Relaxed structures from a DFT study of the gas-phase ligand exchange RhCl(CO)2 + AlH(CH3)2 → RhH(CO)2 + Al(CH3)2Cl

They can include metastable forms and fragments. Learned potentials proposed many of the starting structures.

An intermediate (1 Al, 4 C, 1 Cl, 7 H, 2 O and 1 Rh atoms, singlet), relaxed in ωB97X-D3(BJ):
16
pbc="F F F"
Rh 0.205 0.773 -1.62
C -0.2 2.576 -1.695
O -0.456 3.685 -1.716
C 0.682 0.664 -3.477
O 0.966 0.59 -4.573
Cl 0.654 -1.541 -1.222
Al -0.026 -0.638 0.729
C 1.471 -0.459 1.958
H 2.373 -0.077 1.452
H 1.733 -1.429 2.416
H 1.233 0.234 2.784
C -1.822 -1.242 1.172
H -1.812 -2.271 1.572
H -2.283 -0.6 1.943
H -2.486 -1.235 0.292
H -0.232 0.972 -0.015

The reactants' complex (1 Al, 4 C, 1 Cl, 7 H, 2 O and 1 Rh atoms, singlet), relaxed in ωB97X-D3(BJ):
16
pbc="F F F"
Rh -1.151 0.241 -1.151
C -1.578 2.047 -1.165
O -1.798 3.165 -1.156
C -1.612 0.011 -2.984
O -1.856 -0.147 -4.082
Cl -0.186 -1.951 -1.037
Al 1.059 -0.402 0.084
C 1.994 -1.244 1.57
H 1.385 -2.006 2.084
H 2.299 -0.496 2.324
H 2.916 -1.737 1.22
C -0.732 0.445 0.996
H -1.817 0.602 1.118
H -0.539 -0.415 1.661
H -0.243 1.336 1.422
H 1.858 0.552 -0.905
